Relaxed structures from a DFT study of interstitial Ti at the Frank partial of interstitial type in Si (Fd-3m)

They can include metastable forms and reference structures, such as a clean host or a free molecule. Learned potentials proposed many of the starting structures, and made any amorphous part.

The defect in the dipole's cell (Si624Ti, charge +1, net moment 1 μB), relaxed in r2SCAN:
625
Lattice="20.0514 -20.3168 -0.0005 20.2121 20.3168 -0.0013 0 0 15.3992" pbc="T T T"
Si 25.36 -12.395 0.013
Si 25.374 -10.053 0.042
Si 18.643 -9.765 0.017
Si 14.126 -9.148 0.011
Si 20.89 -9.028 0.03
Si 14.135 -6.76 0.043
Si 25.281 -0.631 0.004
Si 23.328 5.916 0.049
Si 25.558 6.803 0.043
Si 18.797 9.019 0.031
Si 25.577 9.194 0.004
Si 21.044 9.771 0.013
Si 14.321 10.051 0.05
Si 14.336 12.395 0.02
Si 27.657 -9.525 0.08
Si 27.655 -7.144 0.081
Si 20.902 -6.684 0.058
Si 29.922 -6.579 0.106
Si 23.177 -6.022 0.063
Si 16.369 -5.895 0.06
Si 29.93 -4.19 0.11
Si 23.196 -3.663 0.083
Si 16.378 -3.517 0.104
Si 25.48 -3.014 0.071
Si 11.796 -2.809 0.116
Si 18.655 -2.74 0.104
Si 21.032 2.749 0.099
Si 28.052 2.981 0.148
Si 23.311 3.534 0.086
Si 16.449 3.603 0.12
Si 16.493 5.978 0.084
Si 9.777 6.558 0.119
Si 18.772 6.668 0.063
Si 12.042 7.135 0.104
Si 12.039 9.514 0.087
Si 18.693 -0.369 0.169
Si 20.962 0.378 0.152
Si 14.163 2.892 0.152
Si 9.757 4.163 0.168
Si 14.169 0.471 0.264
Si 11.908 -0.295 0.419
Si 28.724 0.613 0.4
Si 8.295 -1.337 1.478
Si 6.008 -1.134 1.609
Si 5.95 1.126 1.667
Si 33.875 1.158 1.726
Si 31.645 1.504 1.711
Si 22.086 18.351 1.75
Si 19.754 -19.145 1.776
Si 6.383 -4.762 1.848
Si 8.501 -3.631 1.844
Si 35.871 -1.96 1.782
Si 33.773 -1.104 1.754
Si 3.841 1.956 1.756
Si 37.823 1.987 1.773
Si 22.129 16.011 1.844
Si 19.94 19.16 1.777
Si 24.119 -16.061 1.878
Si 17.569 -15.988 1.863
Si 19.764 -15.2 1.871
Si 26.443 -13.253 1.937
Si 13.109 -13.164 1.895
Si 19.761 -12.868 1.906
Si 15.288 -12.207 1.907
Si 21.995 -12.142 1.92
Si 15.283 -9.854 1.934
Si 10.811 -9.559 1.904
Si 17.511 -9.009 1.947
Si 10.854 -7.183 1.895
Si 33.337 -4.735 1.913
Si 35.633 -4.258 1.885
Si 31.244 3.77 1.9
Si 6.363 4.739 1.898
Si 33.363 4.837 1.882
Si 28.842 7.246 1.911
Si 22.194 9.032 1.939
Si 28.885 9.619 1.905
Si 24.419 9.896 1.926
Si 17.705 12.152 1.919
Si 24.429 12.252 1.892
Si 19.938 12.883 1.899
Si 26.611 13.23 1.873
Si 13.251 13.254 1.944
Si 19.937 15.214 1.864
Si 28.741 -10.442 2.01
Si 22.015 -9.807 1.953
Si 24.292 -9.181 1.969
Si 31 -7.503 2.019
Si 24.313 -6.817 1.992
Si 17.523 -6.648 1.98
Si 26.597 -6.192 2.006
Si 12.977 -6.025 1.972
Si 19.786 -5.88 1.989
Si 26.635 -3.775 2.028
Si 12.964 -3.591 2.031
Si 19.819 -3.515 2.02
Si 22.116 -2.796 2.02
Si 15.225 -2.736 2.037
Si 22.188 -0.414 2.038
Si 24.497 0.359 2.05
Si 17.594 2.797 2.045
Si 24.511 2.76 1.991
Si 19.884 3.529 2.022
Si 26.763 3.645 2.033
Si 19.915 5.893 1.989
Si 26.724 6.076 1.97
Si 13.107 6.202 2.031
Si 22.177 6.669 1.972
Si 15.386 6.824 2.005
Si 8.695 7.495 2.028
Si 15.409 9.187 1.975
Si 17.683 9.817 1.952
Si 10.957 10.436 2.015
Si 28.925 -3.13 2.068
Si 17.562 0.421 2.099
Si 10.789 3.155 2.126
Si 13.068 3.796 2.067
Si 15.297 -0.342 2.161
Si 28.949 -0.671 2.449
Si 10.869 0.719 2.418
Si 8.821 -0.067 3.339
Si 30.951 0.105 3.439
Si 5.029 -1.923 3.557
Si 7.149 1.597 3.586
Si 20.756 -18.341 3.712
Si 32.588 -1.58 3.676
Si 2.874 -1.157 3.668
Si 36.854 -1.143 3.711
Si 2.842 1.156 3.683
Si 36.881 1.17 3.719
Si 34.752 1.967 3.681
Si 18.938 18.35 3.711
Si 20.835 -15.999 3.793
Si 23.051 -15.262 3.806
Si 16.493 -15.211 3.8
Si 16.447 -12.891 3.829
Si 23.082 -12.948 3.843
Si 18.658 -12.089 3.837
Si 11.958 -10.217 3.831
Si 9.705 -6.532 3.809
Si 5.178 -4.212 3.763
Si 9.724 -4.144 3.792
Si 32.252 -3.868 3.83
Si 7.444 3.881 3.819
Si 29.977 4.206 3.831
Si 34.541 4.255 3.802
Si 29.99 6.591 3.829
Si 32.132 7.738 3.82
Si 27.736 10.266 3.829
Si 21.049 12.113 3.826
Si 27.781 12.627 3.804
Si 23.258 12.927 3.81
Si 16.616 12.953 3.844
Si 23.223 15.247 3.773
Si 16.65 15.266 3.813
Si 18.865 16.008 3.789
Si 25.362 -12.392 3.863
Si 25.377 -10.048 3.893
Si 18.657 -9.75 3.869
Si 27.661 -9.517 3.93
Si 14.12 -9.155 3.862
Si 20.905 -9.005 3.881
Si 27.656 -7.132 3.934
Si 14.135 -6.765 3.893
Si 20.928 -6.654 3.911
Si 23.209 -5.969 3.921
Si 16.371 -5.895 3.909
Si 23.255 -3.592 3.949
Si 18.665 -2.739 3.949
Si 21.053 2.747 3.938
Si 23.338 3.524 3.923
Si 23.336 5.91 3.894
Si 16.493 5.978 3.931
Si 18.771 6.669 3.909
Si 25.563 6.801 3.891
Si 18.797 9.02 3.878
Si 25.578 9.194 3.855
Si 12.039 9.517 3.934
Si 21.043 9.772 3.859
Si 14.322 10.052 3.898
Si 14.337 12.396 3.868
Si 29.92 -6.549 3.95
Si 29.933 -4.142 3.986
Si 16.384 -3.516 3.952
Si 25.545 -2.884 3.967
Si 11.795 -2.809 3.966
Si 25.567 -0.462 4.046
Si 18.733 -0.367 3.995
Si 21.026 0.373 3.969
Si 14.163 2.89 3.998
Si 27.914 2.856 3.974
Si 16.448 3.603 3.965
Si 9.756 4.164 4.016
Si 9.777 6.56 3.967
Si 12.042 7.137 3.953
Si 14.165 0.47 4.109
Si 11.906 -0.295 4.266
Si 27.817 0.338 4.259
Si 8.293 -1.337 5.327
Si 31.423 1.37 5.424
Si 6.005 -1.134 5.46
Si 5.948 1.126 5.517
Si 33.705 1.152 5.537
Si 19.768 -19.149 5.649
Si 35.869 -1.952 5.642
Si 33.77 -1.108 5.605
Si 3.839 1.956 5.609
Si 22.085 18.349 5.605
Si 19.938 19.158 5.637
Si 24.12 -16.061 5.728
Si 17.575 -15.99 5.72
Si 19.767 -15.199 5.725
Si 13.09 -13.193 5.741
Si 10.854 -7.186 5.743
Si 6.381 -4.759 5.698
Si 35.627 -4.251 5.733
Si 8.499 -3.63 5.693
Si 37.842 1.985 5.659
Si 31.202 3.671 5.727
Si 6.363 4.739 5.747
Si 33.32 4.798 5.727
Si 24.425 12.259 5.738
Si 26.608 13.234 5.722
Si 19.939 15.213 5.717
Si 22.131 16.008 5.697
Si 26.444 -13.252 5.787
Si 19.762 -12.868 5.758
Si 15.273 -12.222 5.755
Si 21.996 -12.141 5.771
Si 15.277 -9.865 5.783
Si 22.015 -9.806 5.803
Si 10.809 -9.563 5.753
Si 24.291 -9.181 5.819
Si 17.506 -9.013 5.796
Si 24.311 -6.818 5.845
Si 17.521 -6.652 5.829
Si 12.976 -6.026 5.82
Si 19.784 -5.88 5.839
Si 33.331 -4.736 5.754
Si 19.914 5.892 5.832
Si 26.719 6.063 5.822
Si 22.175 6.671 5.812
Si 28.837 7.232 5.759
Si 22.192 9.034 5.784
Si 15.411 9.186 5.823
Si 28.885 9.609 5.753
Si 17.685 9.815 5.802
Si 24.413 9.905 5.769
Si 17.707 12.15 5.77
Si 19.939 12.882 5.75
Si 13.252 13.255 5.791
Si 28.741 -10.441 5.859
Si 31 -7.493 5.862
Si 26.592 -6.201 5.864
Si 26.629 -3.792 5.892
Si 12.965 -3.591 5.878
Si 19.816 -3.517 5.871
Si 22.106 -2.788 5.876
Si 15.226 -2.736 5.883
Si 22.138 -0.411 5.916
Si 17.572 0.42 5.925
Si 24.41 0.357 5.942
Si 17.596 2.797 5.887
Si 24.475 2.754 5.867
Si 19.885 3.528 5.858
Si 26.732 3.622 5.884
Si 13.069 3.794 5.913
Si 13.109 6.198 5.876
Si 15.387 6.823 5.853
Si 8.696 7.496 5.876
Si 10.956 10.441 5.858
Si 28.906 -3.149 5.964
Si 15.304 -0.342 5.997
Si 10.79 3.154 5.974
Si 28.813 -0.707 6.308
Si 10.868 0.719 6.264
Si 8.823 -0.067 7.187
Si 30.854 0.061 7.254
Si 5.03 -1.924 7.41
Si 7.152 1.596 7.433
Si 32.535 -1.595 7.5
Si 2.874 -1.158 7.522
Si 2.852 1.153 7.541
Si 34.639 1.939 7.496
Si 20.769 -18.343 7.575
Si 20.84 -16 7.644
Si 16.473 -15.225 7.646
Si 5.179 -4.212 7.616
Si 9.724 -4.144 7.639
Si 36.844 -1.144 7.571
Si 36.799 1.169 7.558
Si 34.515 4.234 7.644
Si 23.225 15.244 7.627
Si 18.861 16.008 7.638
Si 18.929 18.351 7.57
Si 23.054 -15.262 7.656
Si 16.435 -12.903 7.676
Si 23.083 -12.949 7.692
Si 25.362 -12.394 7.713
Si 18.648 -12.097 7.685
Si 11.955 -10.223 7.678
Si 25.375 -10.051 7.742
Si 18.651 -9.757 7.718
Si 14.117 -9.16 7.709
Si 20.899 -9.011 7.73
Si 14.132 -6.769 7.741
Si 9.704 -6.532 7.656
Si 32.249 -3.886 7.68
Si 7.445 3.88 7.668
Si 29.962 4.177 7.664
Si 23.319 5.924 7.743
Si 29.989 6.571 7.671
Si 25.544 6.82 7.724
Si 32.125 7.729 7.665
Si 18.797 9.018 7.729
Si 25.57 9.205 7.695
Si 21.045 9.769 7.71
Si 14.323 10.049 7.745
Si 27.734 10.266 7.673
Si 21.05 12.11 7.678
Si 14.339 12.392 7.714
Si 27.78 12.627 7.651
Si 23.26 12.923 7.664
Si 16.616 12.953 7.692
Si 16.647 15.266 7.658
Si 27.66 -9.525 7.781
Si 27.655 -7.142 7.787
Si 20.921 -6.66 7.761
Si 29.921 -6.571 7.803
Si 23.201 -5.975 7.773
Si 16.367 -5.899 7.757
Si 23.239 -3.599 7.802
Si 16.377 -3.519 7.8
Si 25.527 -2.894 7.825
Si 11.795 -2.809 7.812
Si 18.655 -2.74 7.798
Si 18.69 -0.368 7.844
Si 20.958 0.38 7.817
Si 21.024 2.753 7.79
Si 27.887 2.84 7.832
Si 14.164 2.891 7.846
Si 23.297 3.544 7.773
Si 16.451 3.603 7.812
Si 16.494 5.978 7.779
Si 9.778 6.556 7.814
Si 18.773 6.667 7.757
Si 12.044 7.129 7.795
Si 12.043 9.506 7.772
Si 29.936 -4.17 7.853
Si 25.502 -0.472 7.917
Si 14.166 0.471 7.949
Si 9.758 4.161 7.865
Si 11.908 -0.295 8.109
Si 27.754 0.306 8.171
Si 8.3 -1.337 9.176
Si 6.013 -1.135 9.309
Si 31.331 1.343 9.253
Si 33.711 -1.122 9.443
Si 5.961 1.126 9.368
Si 33.631 1.138 9.394
Si 19.738 -19.149 9.488
Si 6.384 -4.762 9.548
Si 8.502 -3.631 9.543
Si 35.827 -1.952 9.491
Si 3.854 1.956 9.459
Si 37.801 1.979 9.488
Si 22.128 16.008 9.547
Si 22.08 18.349 9.459
Si 19.931 19.157 9.491
Si 24.122 -16.062 9.578
Si 17.568 -15.995 9.563
Si 19.762 -15.203 9.571
Si 26.444 -13.257 9.636
Si 13.079 -13.202 9.588
Si 19.757 -12.872 9.605
Si 15.265 -12.229 9.602
Si 21.991 -12.146 9.619
Si 15.271 -9.872 9.631
Si 10.806 -9.564 9.599
Si 17.5 -9.019 9.645
Si 10.851 -7.187 9.591
Si 33.337 -4.748 9.602
Si 35.627 -4.256 9.581
Si 31.178 3.658 9.574
Si 6.365 4.736 9.597
Si 33.306 4.786 9.571
Si 26.695 6.097 9.65
Si 28.832 7.232 9.596
Si 22.192 9.033 9.64
Si 28.882 9.609 9.596
Si 24.418 9.895 9.626
Si 17.704 12.152 9.621
Si 24.428 12.251 9.592
Si 19.938 12.881 9.601
Si 13.254 13.242 9.638
Si 26.61 13.231 9.572
Si 19.935 15.213 9.566
Si 28.742 -10.455 9.706
Si 22.011 -9.811 9.652
Si 24.286 -9.188 9.669
Si 31.01 -7.544 9.693
Si 24.306 -6.824 9.695
Si 17.513 -6.658 9.678
Si 26.588 -6.215 9.717
Si 12.973 -6.028 9.668
Si 19.775 -5.887 9.688
Si 26.617 -3.804 9.743
Si 12.96 -3.593 9.727
Si 19.801 -3.524 9.72
Si 22.087 -2.794 9.725
Si 15.219 -2.738 9.731
Si 22.057 -0.416 9.749
Si 24.296 0.368 9.75
Si 17.587 2.798 9.741
Si 24.435 2.767 9.705
Si 19.876 3.532 9.717
Si 26.676 3.68 9.69
Si 19.911 5.895 9.686
Si 13.109 6.201 9.728
Si 22.173 6.671 9.671
Si 15.388 6.823 9.704
Si 8.696 7.486 9.725
Si 15.41 9.187 9.674
Si 17.684 9.816 9.652
Si 10.962 10.408 9.696
Si 28.91 -3.205 9.833
Si 15.282 -0.342 9.847
Si 17.538 0.422 9.773
Si 10.791 3.155 9.824
Si 13.071 3.796 9.764
Si 10.876 0.718 10.115
Si 28.745 -0.76 10.283
Si 8.829 -0.069 11.039
Si 30.854 0.05 11.148
Si 5.037 -1.925 11.256
Si 7.159 1.596 11.287
Si 34.615 1.938 11.333
Si 20.767 -18.344 11.404
Si 32.522 -1.632 11.377
Si 2.883 -1.158 11.367
Si 36.812 -1.146 11.42
Si 2.852 1.154 11.38
Si 36.78 1.167 11.399
Si 18.906 18.353 11.418
Si 20.835 -16.003 11.49
Si 23.05 -15.266 11.505
Si 16.475 -15.226 11.49
Si 23.078 -12.955 11.54
Si 16.433 -12.904 11.522
Si 18.647 -12.1 11.533
Si 11.953 -10.218 11.526
Si 9.704 -6.534 11.506
Si 5.18 -4.213 11.464
Si 9.725 -4.145 11.49
Si 32.233 -3.928 11.524
Si 7.447 3.881 11.519
Si 29.951 4.201 11.504
Si 34.517 4.236 11.482
Si 29.985 6.59 11.516
Si 32.124 7.737 11.511
Si 27.735 10.261 11.522
Si 21.049 12.111 11.528
Si 27.781 12.624 11.5
Si 23.26 12.923 11.513
Si 16.613 12.955 11.544
Si 23.225 15.244 11.475
Si 16.644 15.27 11.511
Si 18.858 16.009 11.488
Si 25.356 -12.405 11.561
Si 25.369 -10.065 11.589
Si 18.648 -9.759 11.566
Si 27.653 -9.548 11.626
Si 14.115 -9.16 11.558
Si 20.897 -9.014 11.579
Si 27.653 -7.176 11.63
Si 14.128 -6.769 11.59
Si 20.916 -6.664 11.608
Si 29.93 -6.653 11.622
Si 23.196 -5.979 11.621
Si 16.361 -5.902 11.606
Si 23.232 -3.601 11.648
Si 16.368 -3.523 11.649
Si 18.641 -2.745 11.646
Si 21.021 2.75 11.647
Si 27.831 2.945 11.614
Si 23.306 3.534 11.643
Si 23.323 5.916 11.601
Si 16.493 5.978 11.632
Si 18.771 6.668 11.611
Si 25.556 6.797 11.594
Si 18.796 9.019 11.58
Si 25.576 9.19 11.556
Si 12.041 9.512 11.632
Si 21.043 9.771 11.562
Si 14.322 10.051 11.599
Si 14.336 12.395 11.57
Si 29.938 -4.297 11.685
Si 25.523 -2.895 11.671
Si 11.796 -2.809 11.664
Si 25.359 -0.464 11.687
Si 18.65 -0.371 11.688
Si 20.898 0.379 11.653
Si 14.162 2.892 11.699
Si 16.447 3.603 11.667
Si 9.76 4.162 11.716
Si 9.779 6.557 11.667
Si 12.044 7.133 11.651
Si 14.169 0.472 11.81
Si 11.909 -0.294 11.967
Si 27.503 0.52 11.964
Si 8.301 -1.337 13.027
Si 6.013 -1.135 13.158
Si 5.956 1.126 13.215
Si 33.641 1.139 13.248
Si 31.35 1.401 13.157
Si 19.757 -19.149 13.321
Si 33.68 -1.12 13.319
Ti 29.426 -0.627 13.297
Si 3.847 1.956 13.304
Si 37.826 1.982 13.309
Si 22.087 18.348 13.298
Si 19.94 19.158 13.325
Si 24.12 -16.062 13.427
Si 17.568 -15.993 13.409
Si 19.762 -15.203 13.419
Si 13.086 -13.187 13.433
Si 15.271 -12.224 13.45
Si 10.852 -7.186 13.442
Si 6.384 -4.763 13.398
Si 35.621 -4.25 13.434
Si 8.502 -3.632 13.393
Si 35.809 -1.942 13.354
Si 31.186 3.714 13.417
Si 6.364 4.737 13.448
Si 33.322 4.804 13.408
Si 28.881 9.61 13.447
Si 24.428 12.253 13.441
Si 26.611 13.229 13.422
Si 19.937 15.213 13.415
Si 22.13 16.007 13.395
Si 26.443 -13.255 13.487
Si 19.756 -12.873 13.454
Si 21.99 -12.15 13.468
Si 15.272 -9.868 13.48
Si 22.007 -9.817 13.5
Si 10.808 -9.562 13.45
Si 24.283 -9.197 13.515
Si 17.5 -9.021 13.494
Si 24.305 -6.838 13.536
Si 17.508 -6.662 13.527
Si 26.588 -6.227 13.546
Si 12.975 -6.026 13.52
Si 19.767 -5.896 13.536
Si 33.331 -4.739 13.46
Si 19.912 5.893 13.539
Si 26.714 6.058 13.53
Si 22.174 6.672 13.523
Si 28.837 7.232 13.453
Si 22.192 9.034 13.49
Si 15.409 9.187 13.525
Si 17.683 9.815 13.503
Si 24.418 9.897 13.476
Si 17.705 12.151 13.47
Si 19.938 12.882 13.45
Si 13.248 13.249 13.497
Si 28.741 -10.449 13.56
Si 31.001 -7.521 13.566
Si 26.681 -3.83 13.555
Si 12.962 -3.591 13.579
Si 19.786 -3.535 13.566
Si 28.985 -3.185 13.575
Si 22.065 -2.81 13.568
Si 15.223 -2.737 13.586
Si 21.968 -0.432 13.58
Si 24.175 0.334 13.558
Si 17.557 0.421 13.646
Si 24.457 2.73 13.575
Si 17.589 2.797 13.595
Si 19.876 3.53 13.572
Si 26.743 3.612 13.607
Si 13.07 3.796 13.617
Si 13.108 6.202 13.581
Si 15.387 6.823 13.556
Si 8.695 7.49 13.577
Si 10.959 10.424 13.563
Si 15.294 -0.342 13.71
Si 10.79 3.155 13.676
Si 10.873 0.719 13.968
Si 27.298 -0.439 14.299
Si 8.825 -0.067 14.89
Si 5.033 -1.925 15.105
Si 7.152 1.596 15.136
Si 2.878 -1.157 15.213
Si 30.986 0.274 15.212
Si 2.847 1.155 15.229
Si 36.834 1.175 15.225
Si 34.685 1.959 15.155
Si 20.763 -18.342 15.252
Si 20.836 -16 15.34
Si 16.477 -15.222 15.339
Si 5.18 -4.213 15.313
Si 9.725 -4.145 15.341
Si 32.507 -1.591 15.265
Si 36.848 -1.139 15.254
Si 34.519 4.248 15.331
Si 23.225 15.244 15.325
Si 18.86 16.009 15.336
Si 18.933 18.352 15.254
Si 23.052 -15.263 15.355
Si 16.435 -12.901 15.372
Si 23.081 -12.95 15.391
Si 18.647 -12.102 15.383
Si 11.966 -10.199 15.378
Si 9.706 -6.534 15.358
Si 32.239 -3.893 15.391
Si 7.445 3.881 15.369
Si 30.043 4.3 15.381
Si 30.02 6.653 15.377
Si 32.155 7.765 15.368
Si 27.738 10.262 15.375
Si 21.05 12.111 15.378
Si 27.783 12.624 15.351
Si 23.261 12.923 15.362
Si 16.614 12.954 15.392
Si 16.646 15.267 15.357
